Relaxed surfaces of KLaWO5 (P212121)

Miller indices refer to the conventional cell with roughly a = 12.0 Å, b = 4.0 Å, c = 11.9 Å. A slab's termination, or an adsorbate's site, needn't be the most stable one. Unless it was free, the lattice is the bulk crystal's, which may come from another functional.

A (101) slab (8 K, 8 La, 40 O and 8 W atoms), relaxed in r2SCAN with the first 36 atoms held:
64
Lattice="3.9734 0 0 0 16.7033 0 0 0 33.871" pbc="T T F"
La 3.014 16.012 12.324
O 2.983 1.889 12.594
O 0.996 10.486 12.926
La 1.028 13.067 13.196
O 1.013 15.363 13.493
O 2.961 6.911 13.593
O 0.942 2.689 14.201
La 0.959 5.734 14.227
W 2.741 2.508 14.27
K 2.985 9.553 14.541
O 2.981 12.452 14.672
O 2.979 4.25 14.824
O 2.947 1.215 15.44
K 0.988 16.28 16.146
O 1.027 8.827 16.171
O 1.045 13.056 16.241
W 3.219 12.985 16.422
O 0.99 5.973 16.811
O 2.977 14.653 17.06
W 1.232 7.641 17.449
O 3.031 7.57 17.63
K 2.975 4.347 17.725
O 3.013 11.799 17.7
O 0.96 2.708 18.431
O 0.992 16.376 19.047
O 0.995 8.174 19.199
K 0.998 11.074 19.33
W 0.754 1.415 19.601
La 2.946 14.892 19.644
O 2.929 1.234 19.67
O 0.974 13.716 20.278
O 2.999 5.263 20.378
La 3.014 7.559 20.675
O 2.983 10.14 20.945
O 0.996 2.034 21.277
La 1.028 4.614 21.547
O 1.064 1.011 8.282
O 0.987 14.699 8.537
K 2.989 13.147 9.291
W 1.218 16.3 9.28
O 3.036 16.155 9.596
O 0.943 11.202 10.114
O 0.988 8.12 10.691
K 0.954 2.672 10.955
O 1.01 0.066 11.083
W 0.767 9.889 11.246
O 2.933 9.625 11.34
La 2.95 6.793 11.364
O 0.978 5.511 11.887
O 3 13.665 12.05
O 1.014 6.961 21.821
O 2.964 15.115 21.984
O 0.946 11.001 22.531
La 0.964 13.833 22.507
W 2.754 10.738 22.625
O 2.997 3.857 22.788
K 2.94 1.25 22.916
O 2.975 12.507 23.18
O 2.929 9.424 23.757
O 1.049 4.471 24.275
W 3.205 4.326 24.591
K 1.002 7.479 24.58
O 2.973 5.928 25.334
O 3.05 2.912 25.589

A (311) slab (16 K, 16 La, 80 O and 16 W atoms), relaxed in r2SCAN with the first 55 atoms held:
128
Lattice="12.3935 0 0 3.8217 16.3913 0 0 0 27.958" pbc="T T F"
K 7.127 12.833 11.847
O 8.232 15.326 11.835
O 5.866 10.457 11.934
W 3.5 14.32 11.907
O 14.431 15.372 11.871
O 5.077 7.791 11.953
O 3.498 2.703 12.121
La 9.256 9.111 12.14
W 10.804 5.768 12.282
La 2.5 0.55 12.524
O 2.997 6.381 12.461
O 11.308 14.531 12.509
W 9.85 15.66 12.555
La 1.764 4.13 12.688
O 9.194 6.587 12.654
O 5.11 14.734 12.706
La 11.267 12.05 12.978
O 0.776 1.996 13.071
O 6.072 5.748 13.29
O 12.267 5.786 13.334
K 13.371 8.277 13.326
O 14.614 10.616 13.277
O 15.391 13.258 13.283
K 5.903 3.039 13.528
W 4.454 6.484 13.587
O 10.981 9.731 13.556
O 5.89 0.414 13.879
O 10.033 4.496 13.879
O 9.227 14.095 13.944
O 9.536 1.762 13.969
O 8.259 8.818 14.311
K 13.327 15.491 14.359
K 5.853 10.24 14.575
W 14.619 11.728 14.636
O 6.958 12.733 14.564
O 13.157 12.78 14.6
O 3.803 5.199 14.681
O 4.592 7.864 14.663
O 2.224 0.111 14.849
La 7.982 6.518 14.869
W 9.531 3.176 15.01
O 1.723 3.788 15.19
O 10.034 11.938 15.238
W 8.576 13.067 15.283
La 5.048 14.349 15.253
La 0.49 1.537 15.417
O 7.92 3.995 15.383
O 3.836 12.141 15.434
La 9.993 9.457 15.706
O 15.717 15.795 15.8
O 4.799 3.155 16.018
O 13.34 8.023 16.005
O 14.117 10.665 16.011
O 10.993 3.194 16.063
K 12.097 5.684 16.054
O 5.258 15.83 7.843
O 12.527 7.17 8.528
O 5.979 1.806 8.681
O 12.659 10.025 8.708
O 12.582 1.877 8.823
O 8.235 3.565 8.782
K 12.054 4.496 8.904
K 8.764 15.763 8.967
W 1.205 0.489 9.202
O 10.765 13.945 9.151
La 10.819 11.688 9.495
W 7.465 2.234 9.599
W 12.264 8.535 9.617
O 4.515 9.178 9.595
O 4.751 5.406 9.745
O 8.741 0.938 9.767
O 2.837 1.051 9.781
La 4.17 3.26 10.025
La 3.032 6.669 10.06
O 10.593 9.195 10.055
O 2.129 4.613 10.355
O 7.369 8.552 10.398
La 12.305 14.897 10.36
K 7.302 5.662 10.477
K 14.748 10.962 10.479
O 3.598 13.26 10.528
O 4.331 16.02 10.647
O 13.659 8.505 10.754
W 5.723 9.047 10.889
O 12.346 12.394 10.91
O 6.736 3.046 11.032
O 6.649 0.179 11.146
O 11.371 7.018 11.125
O 10.795 4.335 11.257
K 10.904 1.661 11.433
O 9.581 11.437 11.52
O 9.777 7.123 16.221
W 3.152 3.818 16.37
K 4.59 0.434 16.458
O 8.724 1.926 16.578
O 7.974 11.267 16.586
O 8.395 14.104 16.681
O 11.677 15.538 16.853
O 7.165 6.176 17.099
K 12.03 12.767 17.156
K 4.046 7.649 17.257
O 2.479 2.518 17.39
O 3.274 5.195 17.446
O 11.694 10.058 17.359
La 6.927 3.921 17.534
O 4.709 13.716 17.522
W 12.973 8.789 17.562
O 5.52 10.023 17.555
W 8.221 0.633 17.722
O 0.28 1.185 17.837
La 3.387 11.662 17.771
W 7.193 10.472 18.001
La 15.457 15.247 18.133
O 14.395 13.199 18.209
La 9.082 6.685 18.309
O 8.204 9.028 18.338
O 12.108 7.506 18.437
O 14.473 9.32 18.41
O 6.797 1.399 18.457
O 8.774 4.512 18.614
O 3.295 0.376 18.726
O 9.575 0.365 18.849
K 10.909 2.853 18.963
W 1.679 1.043 19.065
K 6.829 14.219 19.153
O 7.136 11.554 19.362
O 4.736 15.968 19.81
O 1.594 2.323 20.24

A (110) slab (12 K, 12 La, 60 O and 12 W atoms), relaxed in r2SCAN with the first 36 atoms held:
96
Lattice="11.7393 0 0 0 12.529 0 0 0 27.0269" pbc="T T F"
O 7.216 2.947 11.433
O 7.704 9.633 11.588
O 1.834 3.491 11.67
O 1.347 10.176 11.826
K 5.173 10.775 11.996
La 9.529 10.989 12.026
O 10.238 5.759 12.354
O 2.828 6.112 12.528
O 11.535 0.011 12.578
O 3.042 0.116 12.617
O 6.074 6.22 12.559
W 1.422 11.763 12.573
O 7.371 0.502 12.691
W 4.447 6.843 13.023
La 8.08 7.791 13.052
K 0.697 7.979 13.156
O 4.523 8.56 13.38
O 4.035 2.726 13.509
O 9.905 9.137 13.518
O 10.393 3.303 13.647
K 6.567 3.884 13.871
La 2.21 4.072 13.975
W 10.317 5.02 14.004
O 1.501 11.361 14.336
O 8.911 11.747 14.409
O 5.666 11.852 14.449
W 7.292 0.1 14.454
O 0.204 5.643 14.468
O 8.698 5.751 14.499
O 4.369 6.104 14.673
La 3.66 0.874 15.001
K 11.042 1.088 15.031
O 7.216 1.687 15.201
O 1.834 2.23 15.439
O 7.704 8.372 15.357
O 1.347 8.916 15.594
O 1.841 11.342 8.02
O 7.728 10.929 8.121
K 5.247 12.095 8.179
O 11.63 0.942 8.311
O 3.06 7.397 8.474
La 9.321 12.343 8.486
O 2.863 1.46 8.59
O 6.059 7.655 8.63
O 10.189 7.467 8.737
W 1.508 0.335 8.816
O 7.487 1.565 8.945
K 0.709 9.18 9.198
W 4.464 8.107 9.299
La 8.189 9.032 9.285
O 4.385 9.859 9.445
O 10.403 4.762 9.634
O 9.969 10.529 9.749
K 6.591 5.135 10.032
O 4.123 4.176 10.189
W 10.335 6.421 10.187
La 2.353 5.348 10.32
O 1.475 0.118 10.598
O 8.984 0.514 10.741
O 5.65 0.596 10.679
W 7.297 1.345 10.717
O 0.267 6.92 10.701
O 8.659 6.988 10.774
O 4.337 7.355 10.922
K 11.044 2.485 11.147
La 3.695 2.185 11.215
La 9.565 9.678 15.811
K 5.174 9.378 15.88
O 10.207 4.508 16.105
O 2.789 4.875 16.253
O 6.137 4.943 16.326
W 1.427 10.518 16.31
O 3.114 11.349 16.286
O 11.52 11.267 16.347
O 7.345 11.745 16.429
La 8.223 6.515 16.707
W 4.466 5.442 16.84
O 9.993 7.687 16.838
K 0.722 6.728 16.995
O 4.1 1.334 17.278
O 4.533 7.1 17.393
O 10.255 2.004 17.582
La 2.32 2.831 17.742
W 10.334 3.756 17.728
K 6.579 2.683 17.829
O 1.617 10.298 18.082
W 7.377 11.528 18.211
O 4.319 4.396 18.29
O 0.189 4.208 18.397
O 8.733 10.403 18.437
La 3.452 12.049 18.541
O 8.929 4.466 18.553
O 5.76 10.921 18.716
K 11.117 12.297 18.848
O 1.858 0.934 18.906
O 7.711 0.521 19.007

A (312) slab (20 K, 20 La, 100 O and 20 W atoms), relaxed in r2SCAN with the first 84 atoms held:
160
Lattice="14.1761 0 0 6.6822 15.4476 0 0 0 30.4664" pbc="T T F"
O 4.324 9.166 12.376
O 11.778 1.32 12.523
O 3.348 6.592 12.47
O 17.208 14.286 12.507
K 13.445 3.432 12.581
O 14.723 9.571 12.59
O 14.847 13.295 12.646
O 4.315 1.977 12.656
O 14.968 5.692 12.677
La 13.203 11.313 12.723
O 1.379 1.605 12.882
O 11.683 5.712 12.919
La 13.29 7.66 12.884
O 11.559 13.314 12.89
K 6.398 0.125 12.988
O 11.786 9.418 12.998
O 9.064 12.471 13.028
O 8.033 2.206 13.083
O 9.265 4.669 13.122
O 8.068 9.879 13.145
La 7.267 14.888 13.48
K 7.476 7.302 13.646
W 16.451 5.805 13.695
O 3.482 4.445 14.002
O 6.77 4.688 13.976
W 16.054 13.243 14.039
W 8.121 11.355 14.094
O 17.537 12.221 14.114
O 6.646 12.463 14.09
W 7.981 3.41 14.36
K 16.832 9.61 14.441
La 2.899 2.055 14.57
O 16.272 7.063 14.907
O 15.297 4.49 15.001
O 14.981 12.183 15.038
K 11.218 1.329 15.112
O 12.495 7.469 15.121
O 16.233 14.665 15.054
O 12.741 3.589 15.208
O 12.619 11.193 15.177
O 8.77 15.322 15.187
La 10.975 9.211 15.254
O 9.455 3.61 15.45
La 11.062 5.557 15.415
O 9.332 11.212 15.421
O 20.01 14.95 15.413
O 9.559 7.315 15.529
K 10.853 13.47 15.519
O 5.806 0.104 15.614
O 6.837 10.369 15.559
O 7.037 2.567 15.653
O 5.841 7.776 15.676
La 19.215 12.785 16.011
W 14.223 3.702 16.226
K 5.249 5.199 16.177
O 1.255 2.343 16.533
O 4.542 2.586 16.507
W 5.893 9.252 16.625
O 15.309 10.119 16.645
O 18.595 10.36 16.621
W 13.827 11.141 16.57
W 5.753 1.308 16.891
K 14.605 7.508 16.972
La 7.354 15.4 17.101
O 14.045 4.96 17.438
O 13.069 2.387 17.532
O 12.753 10.08 17.568
O 14.005 12.562 17.585
K 15.673 14.674 17.643
O 10.513 1.487 17.739
O 10.268 5.366 17.652
O 10.392 9.09 17.708
O 6.543 13.22 17.718
La 8.748 7.108 17.785
La 8.835 3.455 17.946
O 17.782 12.847 17.944
O 7.228 1.507 17.981
O 7.104 9.109 17.952
O 7.332 5.212 18.06
O 4.609 8.266 18.09
K 8.625 11.367 18.05
O 10.261 13.449 18.145
O 4.81 0.464 18.184
O 3.613 5.674 18.207
O 5.933 5.483 8.045
O 12.827 6.395 8.089
O 13.071 14.181 8.095
O 6.863 1.518 8.298
La 5.288 3.447 8.591
O 11.841 9.06 8.73
K 12.053 11.757 8.699
W 6.073 0.13 9.122
O 4.452 1.05 9.165
W 12.568 7.57 9.339
La 7.11 6.273 9.63
O 10.666 0.086 10.027
K 15.948 5.733 10.045
O 17.328 7.903 10.087
O 5.847 8.533 10.064
O 14.155 7.91 10.157
O 3.645 3.662 10.311
O 6.632 4.07 10.307
La 15.471 13.402 10.34
K 8.753 2.242 10.409
O 11.466 14.252 10.368
O 7.208 -0.001 10.515
O 14.1 11.551 10.462
O 16.901 11.775 10.451
O 10.457 4.258 10.617
La 15.749 9.86 10.589
O 11.543 6.925 10.685
O 10.288 11.826 10.679
La 2.887 1.521 11.016
W 4.589 7.917 11.164
K 9.837 9.315 11.168
O 8.993 6.717 11.292
O 19.851 14.519 11.391
O 5.685 6.446 11.533
W 10.396 13.374 11.531
O 9.04 14.616 11.544
W 18.266 15.326 11.541
W 10.222 5.484 11.833
K 19.163 11.747 11.874
La 5.149 4.156 12.161
La 17.232 10.618 18.584
W 11.998 1.572 18.751
K 2.993 2.967 18.832
O 13.157 0.169 18.977
O 2.159 0.434 18.993
O 12.942 7.835 18.977
W 3.731 7.149 19.157
W 11.535 8.888 19.16
O 16.41 8.07 19.427
W 9.809 14.456 19.547
La 19.326 13.265 19.618
K 12.26 5.429 19.68
O 4.766 11.013 19.768
O 10.815 0.173 19.93
O 11.808 2.766 20.019
K 12.778 12.651 20.004
O 7.993 3.072 20.099
O 7.983 6.971 20.109
O 10.397 7.829 20.067
La 6.308 1.272 20.231
O 11.793 10.304 20.161
O 5.151 3.043 20.287
La 6.53 4.902 20.32
O 8.638 13.445 20.377
O 14.753 14.685 20.362
O 4.716 6.851 20.608
O 11.213 14.809 20.637
K 6.485 9.094 20.844
W 16.388 14.838 21.11
O 17.177 13.261 21.334
W 9.114 6.685 21.586
O 10.61 5.714 21.659
K 9.824 3.235 22.109
O 7.963 5.422 22.211
O 9.595 0.375 22.546
O 9.006 8.032 22.677

A (211) slab (16 K, 16 La, 80 O and 16 W atoms), relaxed in r2SCAN with the first 52 atoms held:
128
Lattice="12.3935 0 0 2.5478 14.0659 0 0 0 29.6674" pbc="T T F"
O 5.89 11.885 12.206
W 6.983 0.749 12.78
O 11.569 1.384 12.837
O 10.792 5.697 12.815
O 5.406 9.24 12.796
K 9.506 10.689 12.932
O 5.373 1.624 12.986
O 2.224 11.777 13.216
K 9.549 3.412 13.317
O 7.159 4.884 13.261
La 12.883 13.286 13.496
O 3.136 8.024 13.667
O 9.335 8.076 13.694
O 2.251 0.924 13.773
O 8.446 0.97 13.809
W 0.633 1.704 13.921
W 10.798 7.052 13.933
La 13.62 9.743 14.03
O 4.437 4.134 14.179
K 2.032 5.581 14.162
W 4.754 8.491 14.309
O 11.895 11.267 14.286
O 6.212 7.375 14.483
K 4.629 12.379 14.531
O 12.408 7.612 14.636
O 8.759 13.876 14.593
O 0.77 3.267 14.709
O 12.375 0.656 15.244
La 4.161 1.986 15.172
O 8.262 11.212 15.212
La 6.171 5.032 15.424
O 4.617 9.871 15.385
O 10.295 6.276 15.489
O 9.518 3.683 15.995
O 4.132 7.226 15.975
W 8.257 12.801 15.959
O 12.842 13.436 16.017
K 8.232 8.675 16.111
O 6.647 13.676 16.166
O 5.885 2.869 16.441
O 13.343 9.762 16.396
K 8.275 1.398 16.497
La 11.609 11.272 16.676
O 1.862 6.01 16.847
O 8.061 6.062 16.873
O 3.525 12.976 16.952
O 9.719 13.022 16.988
W 9.524 5.037 17.112
W 14.3 13.756 17.1
La 12.346 7.729 17.209
K 0.758 3.566 17.341
O 3.163 2.12 17.358
O 7.169 7.949 8.027
O 8.848 4.205 8.505
O 8.667 1.373 8.757
La 7.008 5.916 8.933
La 8.458 9.09 9.224
O 0.673 3.438 9.432
O 12.024 7.797 9.478
W 8.429 2.88 9.642
O 6.909 11.097 9.68
K 10.862 13.055 9.816
O 6.742 3.595 9.89
K 10.916 5.448 10.021
O 10.728 10.246 10.146
O 8.571 6.973 10.207
O 3.496 3.211 10.426
O 3.505 13.928 10.419
La 11.682 1.262 10.465
O 4.448 10.113 10.461
O 9.849 3.056 10.747
W 1.83 3.752 10.747
W 12.004 9.087 10.65
O 13.621 9.85 10.797
O 5.793 6.139 10.936
K 3.469 7.651 10.927
La 2.746 11.921 11
W 6.071 10.494 11.142
O 13.222 13.326 11.064
O 1.86 5.446 11.246
K 3.405 0.383 11.308
O 7.569 1.731 11.378
O 7.512 9.318 11.405
La 5.465 3.991 11.999
O 9.514 13.215 12.029
O 1.19 2.707 12.051
O 11.622 8.454 12.284
La 7.467 7.035 12.355
O 10.605 9.23 17.414
W 3.493 6.444 17.496
O 4.981 5.369 17.63
O 11.183 5.566 17.737
O 7.459 11.822 17.672
O 11.925 1.271 17.866
K 3.42 10.38 17.938
La 5.632 14.063 18.333
O 13.656 12.775 18.438
O 6.63 9.18 18.525
O 3.352 7.768 18.631
La 4.924 2.977 18.682
O 9.086 4.37 18.697
O 2.896 5.05 19.022
O 4.895 0.731 19.099
W 6.983 10.817 19.08
O 11.497 11.385 19.104
O 8.553 1.677 19.215
K 6.975 6.514 19.445
O 12.08 7.605 19.503
O 5.541 11.679 19.656
La 10.363 9.17 19.863
O 2.01 10.669 20.046
O 6.727 3.878 20.064
O 12.809 3.886 20.091
K 9.662 13.581 20.108
La 10.809 5.574 20.193
O 8.341 10.78 20.229
O 9.38 7.192 20.283
W 12.845 11.448 20.368
K 11.142 1.272 20.452
W 8.15 2.83 20.515
W 2.107 4.346 20.492
O 3.098 2.916 20.787
K 1.816 8.218 21.042
O 9.64 3.627 21.197
O 12.931 12.965 21.247
O 12.061 10.216 21.415
O 7.56 1.759 21.744
O 2.088 5.532 21.778

A (210) slab (16 K, 16 La, 80 O and 16 W atoms), relaxed in r2SCAN with the first 64 atoms held:
128
Lattice="11.7393 0 0 0 14.2948 0 0 0 29.9975" pbc="T T F"
O 10.238 5.338 12.184
O 1.501 12.428 12.269
O 2.828 5.633 12.444
O 8.911 12.782 12.442
O 4.035 2.107 12.498
O 6.074 5.728 12.503
O 7.704 9.276 12.466
O 5.666 12.873 12.508
W 7.292 13.62 12.717
O 10.393 2.628 12.783
O 1.347 9.738 12.838
W 4.447 6.207 13.114
K 6.567 3.129 13.152
K 5.173 10.271 13.161
La 9.529 10.469 13.246
La 2.21 3.284 13.303
La 8.08 7.114 13.392
La 3.66 14.223 13.449
K 11.042 0.127 13.534
K 0.697 7.268 13.542
W 10.317 4.19 13.58
O 7.216 0.659 13.856
O 4.523 7.77 13.912
W 1.422 11.072 13.978
O 1.834 1.121 14.229
O 0.204 4.669 14.192
O 9.905 8.29 14.196
O 11.535 11.82 14.187
O 8.698 4.765 14.251
O 3.042 11.911 14.253
O 7.371 12.264 14.426
O 4.369 5.06 14.511
O 10.238 3.129 15.486
O 1.501 10.219 15.572
O 2.828 3.424 15.747
O 8.911 10.573 15.745
O 6.074 3.52 15.806
O 7.704 7.068 15.769
O 5.666 10.664 15.811
O 4.035 14.193 15.801
W 7.292 11.411 16.02
O 10.393 0.419 16.086
O 1.347 7.53 16.141
W 4.447 3.998 16.417
K 6.567 0.92 16.455
K 5.173 8.062 16.463
La 9.529 8.26 16.549
La 2.21 1.075 16.606
La 8.08 4.905 16.695
K 0.697 5.059 16.845
La 3.66 12.014 16.752
K 11.042 12.212 16.837
W 10.317 1.982 16.883
O 4.523 5.561 17.214
O 7.216 12.745 17.159
W 1.422 8.863 17.281
O 0.204 2.46 17.494
O 9.905 6.081 17.499
O 11.535 9.611 17.49
O 1.834 13.207 17.532
O 8.698 2.556 17.553
O 3.042 9.702 17.555
O 7.371 10.055 17.728
O 4.369 2.851 17.814
O 7.342 2.983 7.908
O 5.676 0.873 8.82
O 3.035 7.904 8.89
O 8.806 0.863 9.086
W 7.213 1.764 9.136
O 10.219 7.96 9.128
O 6.025 8.213 9.125
O 10.542 5.131 9.315
O 7.711 11.483 9.444
O 1.383 12.049 9.389
O 4.086 4.472 9.544
K 6.647 5.286 9.482
K 5.297 12.576 9.645
W 4.419 8.428 9.875
K 0.667 9.53 10.036
K 10.903 2.559 10.107
La 2.278 5.501 10.113
La 8.218 9.351 10.086
La 9.235 12.854 10.051
La 4.019 2.358 10.226
W 10.364 6.593 10.271
O 4.254 10.095 10.428
O 2.837 0.001 10.58
O 6.74 2.769 10.557
O 11.588 14.135 10.609
W 1.388 13.232 10.666
O 1.891 3.38 10.917
O 9.954 10.62 10.947
O 0.262 6.983 10.95
O 8.681 6.953 10.97
O 7.352 0.057 11.089
O 4.315 7.306 11.27
O 10.185 0.882 18.727
O 1.482 8.132 18.908
O 2.812 1.236 19.028
O 6.132 1.205 19.047
O 7.76 4.809 19.081
O 4.085 11.863 19.05
W 7.258 9.252 19.331
O 0.871 5.42 19.441
O 8.706 8.188 19.417
O 5.718 8.348 19.388
O 10.124 12.389 19.57
W 4.495 1.595 19.726
La 9.889 5.83 19.772
La 8.147 2.688 19.884
K 5.033 5.63 19.891
La 3.365 9.629 19.946
La 2.348 13.133 19.912
K 6.536 12.953 19.961
W 10.288 14.055 20.123
K 11.166 9.907 20.352
K 0.777 2.903 20.516
O 9.956 3.717 20.453
O 7.253 10.434 20.609
O 1.841 11 20.553
O 4.672 3.057 20.682
O 4.349 0.228 20.87
W 1.343 6.425 20.862
O 2.937 7.325 20.911
O 0.155 14.27 20.872
O 8.904 0.285 21.107
O 11.545 7.316 21.177
O 1.472 5.206 22.09

A (013) slab (16 K, 16 La, 80 O and 16 W atoms), relaxed in r2SCAN with the first 56 atoms held:
128
Lattice="11.8823 0 0 0 16.7303 0 0 0 29.1059" pbc="T T F"
O 3.112 4.236 12.154
O 2.829 12.6 12.152
O 3.502 15.061 12.414
O 2.439 6.769 12.486
O 2.941 0.981 12.631
O 3 9.342 12.627
O 6.012 6.512 12.701
O 11.811 14.849 12.674
O 0.071 11.89 12.848
O 8.883 0.69 12.918
O 5.87 3.552 12.875
O 8.941 9.06 12.922
O 9.443 3.341 13.135
O 8.38 11.633 13.063
O 8.77 5.802 13.396
O 9.053 14.165 13.394
W 3.679 16.398 13.62
K 1.142 2.744 13.675
K 4.799 11.102 13.668
O 5.421 16.597 13.71
O 0.52 8.28 13.757
La 4.587 5.242 14.012
W 2.262 8.373 13.955
La 1.354 13.558 13.964
La 10.529 15.991 14.325
La 7.295 7.675 14.373
W 8.203 12.86 14.381
O 11.362 4.635 14.626
O 6.461 12.953 14.58
K 7.083 1.759 14.661
W 9.62 4.835 14.717
K 10.74 10.131 14.668
O 3.112 7.068 14.942
O 2.829 15.431 14.941
O 3.502 1.161 15.202
O 2.439 9.6 15.274
O 2.941 3.812 15.419
O 3 12.173 15.415
O 11.811 0.95 15.462
O 6.012 9.343 15.489
O 0.071 14.721 15.636
O 8.883 3.522 15.706
O 5.87 6.383 15.663
O 8.941 11.891 15.71
O 9.443 6.172 15.923
O 8.38 14.464 15.851
O 9.053 0.266 16.182
O 8.77 8.633 16.184
W 3.679 2.498 16.408
O 5.421 2.698 16.498
K 1.142 5.575 16.463
O 0.52 11.111 16.545
K 4.799 13.933 16.456
W 2.262 11.204 16.743
La 4.587 8.073 16.8
La 1.354 16.389 16.752
O 8.422 16.518 7.905
K 1.056 13.637 8.235
O 11.217 15.736 8.562
La 7.382 1.891 9.119
W 9.572 15.961 9.142
O 3.054 12.174 9.614
O 3.1 6.047 9.801
O 2.737 14.884 9.835
O 6.091 3.611 10.001
O 9.028 14.512 10.004
O 0.005 12.24 10.087
O 9.476 0.632 10.284
O 6.152 0.855 10.439
O 8.145 8.041 10.497
O 9.1 10.808 10.535
O 8.768 3.032 10.648
O 5.285 13.647 10.633
W 3.546 13.545 10.683
K 4.828 8.117 10.837
O 0.528 5.238 10.942
K 1.008 16.445 10.928
W 2.235 5.532 11.232
La 1.4 11.048 11.164
La 4.729 2.316 11.401
W 8.136 9.578 11.406
La 10.272 12.859 11.55
La 7.264 4.895 11.564
O 6.418 9.904 11.739
K 6.896 15.332 11.799
O 11.369 1.738 11.919
W 9.637 2.002 11.958
K 10.694 7.111 11.985
La 10.504 2.023 17.058
La 7.265 10.502 17.107
W 8.282 15.648 17.198
O 6.563 15.808 17.549
K 6.927 4.58 17.575
K 10.962 13.062 17.566
W 9.407 7.741 17.67
O 3.179 9.908 17.695
O 2.822 1.604 17.759
O 11.107 7.285 17.941
O 0.003 3.794 18.029
O 3.679 4.012 17.96
O 5.852 12.061 17.996
O 2.5 12.377 18.076
O 3.087 15.159 18.134
O 2.922 6.732 18.289
O 0.067 0.889 18.447
O 8.529 6.431 18.529
O 5.797 9.276 18.476
O 9.213 14.815 18.453
O 8.635 0.662 18.645
O 9.028 9.099 18.754
O 8.981 3.414 19.14
W 3.652 5.349 19.143
K 4.872 0.233 19.222
La 4.432 11.222 19.26
La 10.717 5.044 19.466
O 0.711 14.223 19.522
La 1.241 2.547 19.593
O 5.301 5.812 19.601
W 2.458 14.516 19.703
W 8.268 1.902 19.891
O 6.535 2.061 20.112
K 6.961 7.745 20.176
K 10.707 15.998 20.266
O 2.623 4.752 20.449
O 3.482 13.214 20.439
O 2.6 15.949 20.714
O 11.687 3.697 20.756
O 9.069 1.395 21.352

A (113) slab (16 K, 16 La, 80 O and 16 W atoms), relaxed in r2SCAN with the first 65 atoms held:
128
Lattice="12.529 0 0 -3.7803 16.2976 0 0 0 29.7716" pbc="T T F"
O 6.396 12.889 12.129
K 8.255 7.638 12.191
La 6.531 3.662 12.254
W 4.323 8.872 12.428
O -0.29 12.43 12.355
La 9.728 1.906 12.521
O 0.205 9.507 12.492
K 4.199 14.28 12.636
W -1.16 5.202 12.717
O 6.04 9.065 12.738
W 7.983 13.353 12.72
K 1.088 0.287 13.02
O 4.499 1.623 13.249
O 0.426 5.775 13.203
O 3.7 7.379 13.222
O 1.863 15.545 13.239
La -1.646 10.812 13.306
O 3.584 10.073 13.562
O 4.491 4.221 13.725
O 7.112 5.531 13.653
O 2.332 12.309 13.662
O 10.487 4.005 13.809
O 7.877 2.67 13.855
O 8.864 12.217 13.875
O 7.581 14.519 14.044
O 10.511 6.537 14.216
O 11.279 0.844 14.309
O 2.043 2.409 14.287
O 9.332 8.984 14.3
La 0.292 13.759 14.276
W 3.76 2.711 14.492
K 1.363 7.934 14.509
O 5.136 15.503 14.843
K 6.995 10.252 14.906
La 5.27 6.276 14.968
W 3.062 11.486 15.142
O -1.55 15.044 15.07
La 8.468 4.52 15.235
O -1.055 12.12 15.207
K 6.719 0.596 15.351
W 10.109 7.816 15.431
W 6.723 15.967 15.434
O 4.78 11.679 15.452
K -0.172 2.901 15.734
O -0.834 8.389 15.917
O 2.44 9.993 15.936
O 4.383 1.861 15.954
O 3.239 4.237 15.963
La -2.906 13.425 16.02
O 2.324 12.687 16.276
O 3.231 6.835 16.439
O 5.852 8.145 16.368
O 1.072 14.923 16.376
O 9.227 6.619 16.523
O 6.617 5.284 16.57
O 7.604 14.831 16.589
O 10.101 0.836 16.758
O 9.251 9.15 16.931
La 2.812 0.075 16.99
O 10.019 3.458 17.024
O 0.783 5.023 17.001
O 8.072 11.598 17.014
W 2.5 5.325 17.206
K 0.103 10.548 17.223
O 7.656 1.82 17.557
O 3.632 12.034 8.055
O 4.775 6.595 8.199
O 3.599 14.91 8.47
O -2.357 11.542 8.856
W 2.942 13.309 9.044
La 2.871 8.499 9.057
O 1.196 12.978 9.21
O 7.757 10 9.307
K 9.565 4.809 9.681
O 1.106 9.692 9.715
La 7.618 0.673 9.823
W 5.514 6.225 9.76
O 7.284 6.166 9.814
O 1.736 7.025 10.033
W 9.229 10.644 10.015
K 5.703 11.474 10.029
K -1.315 13.782 10.141
O 4.931 4.695 10.456
O 2.073 15.37 10.592
O 3.507 12.804 10.672
O 4.872 7.542 10.805
La -0.163 8.125 10.806
O 10.209 9.339 10.826
O 8.357 2.874 10.909
O 3.646 9.739 10.939
O 5.778 1.607 11.054
O 8.929 0.141 11.36
La 1.527 11.33 11.407
O 8.819 11.734 11.383
O -0.855 3.909 11.517
O 10.593 6.38 11.569
O 8.928 14.393 11.643
O -0.489 16.006 11.556
K 2.549 5.147 11.723
W 4.998 0.083 11.796
O 0.944 1.248 17.548
La 4.161 9.057 17.527
K 5.337 13.197 17.689
O -2.445 14.757 17.905
La 7.159 7.118 17.954
W 1.525 14.213 18.011
W 8.854 10.439 18.13
K 5.584 3.261 18.152
W 9.13 2.512 18.275
K 11.039 5.37 18.374
O 3.199 14.433 18.47
La 8.206 16.254 18.455
O -2.106 11.049 18.607
O 0.821 12.673 18.569
O 3.102 5.01 18.81
O 4.917 10.737 18.81
O 0.521 15.416 18.904
O 8.527 3.879 19.242
O 5.425 8.022 19.204
O 7.992 9.155 19.21
O 10.222 1.553 19.339
O 7.936 11.629 19.642
K -1.256 13.49 19.941
O 7.083 14.409 19.933
La 6.064 9.959 20.365
W 7.631 12.976 20.826
O 9.1 13.334 21.698
O 6.371 12.158 21.787
